Relaxed crystal structures

NbV5C3 (C2/m), relaxed in r2SCAN+rVV10:
{"group": "C2/m", "cell": {"a": 9.191, "b": 6.648, "c": 7.536, "beta": 115.48}, "sites": [["Nb", "4i", 0.1051, 0, 0.3067], ["V", "4g", 0, 0.2997, 0], ["V", "4i", 0.2367, 0, 0.0287], ["V", "4i", 0.4296, 0, 0.635], ["V", "8j", 0.1635, 0.2018, 0.6768], ["C", "2a", 0, 0, 0], ["C", "2c", 0, 0, 0.5], ["C", "4i", 0.3335, 0, 0.834], ["C", "4i", 0.3451, 0, 0.3325]]}

ThMo2Ge2C (P4/mmm), relaxed in r2SCAN+rVV10:
{"group": "P4/mmm", "cell": {"a": 4.251, "c": 5.473}, "sites": [["Th", "1a", 0, 0, 0], ["Mo", "2e", 0, 0.5, 0.5], ["Ge", "2h", 0.5, 0.5, 0.2205], ["C", "1b", 0, 0, 0.5]]}

CaCr4C4 (I4/m), relaxed in r2SCAN+rVV10:
{"group": "I4/m", "cell": {"a": 7.645, "c": 3.297}, "sites": [["Ca", "2a", 0, 0, 0], ["Cr", "8h", 0.1762, 0.365, 0], ["C", "8h", 0.2472, 0.6007, 0]]}

ThCr2Ge2C (P4/mmm), relaxed in r2SCAN+rVV10:
{"group": "P4/mmm", "cell": {"a": 4.067, "c": 5.531}, "sites": [["Th", "1a", 0, 0, 0], ["Cr", "2e", 0, 0.5, 0.5], ["Ge", "2h", 0.5, 0.5, 0.2239], ["C", "1b", 0, 0, 0.5]]}

V2C (P-3m1), relaxed in r2SCAN+rVV10:
{"group": "P-3m1", "cell": {"a": 2.871, "c": 4.493}, "sites": [["V", "2d", "1/3", "2/3", 0.2549], ["C", "1a", 0, 0, 0]]}

ThW2Si2C (P4/mmm), relaxed in r2SCAN+rVV10:
{"group": "P4/mmm", "cell": {"a": 4.218, "c": 5.366}, "sites": [["Th", "1a", 0, 0, 0], ["W", "2e", 0, 0.5, 0.5], ["Si", "2h", 0.5, 0.5, 0.2196], ["C", "1b", 0, 0, 0.5]]}

ThCr2Si2C (P4/mmm), relaxed in r2SCAN+rVV10:
{"group": "P4/mmm", "cell": {"a": 4.026, "c": 5.322}, "sites": [["Th", "1a", 0, 0, 0], ["Cr", "2e", 0, 0.5, 0.5], ["Si", "2h", 0.5, 0.5, 0.2308], ["C", "1b", 0, 0, 0.5]]}

Mo3Al2C (P4132), relaxed in r2SCAN+rVV10:
{"group": "P4_132", "cell": {"a": 6.841}, "sites": [["Mo", "12d", 0.125, 0.2014, 0.4514], ["Al", "8c", 0.0667, 0.0667, 0.0667], ["C", "4a", 0.375, 0.375, 0.375]]}

NbV3C2 (Imma), relaxed in r2SCAN+rVV10:
{"group": "Imma", "cell": {"a": 6.048, "b": 6.666, "c": 7.021}, "sites": [["Nb", "4e", 0, 0.25, 0.0368], ["V", "4e", 0, 0.25, 0.4472], ["V", "8g", 0.25, 0.5492, 0.25], ["C", "4c", 0.25, 0.25, 0.25], ["C", "4e", 0, 0.25, 0.7301]]}

Ta2C (P-3m1), relaxed in r2SCAN+rVV10:
{"group": "P-3m1", "cell": {"a": 3.103, "c": 4.932}, "sites": [["Ta", "2d", "1/3", "2/3", 0.2539], ["C", "1a", 0, 0, 0]]}

TaV3C2 (Imma), relaxed in r2SCAN+rVV10:
{"group": "Imma", "cell": {"a": 6.046, "b": 6.66, "c": 6.995}, "sites": [["Ta", "4e", 0, 0.25, 0.0377], ["V", "4e", 0, 0.25, 0.4489], ["V", "8g", 0.25, 0.549, 0.25], ["C", "4c", 0.25, 0.25, 0.25], ["C", "4e", 0, 0.25, 0.7318]]}

ThMo2Ge2C (P4/mbm), relaxed in r2SCAN+rVV10:
{"group": "P4/mbm", "cell": {"a": 6.05, "c": 5.442}, "sites": [["Th", "2c", 0, 0.5, 0.5], ["Mo", "4g", 0.235, 0.735, 0], ["Ge", "4e", 0, 0, 0.2776], ["C", "2d", 0, 0.5, 0]]}
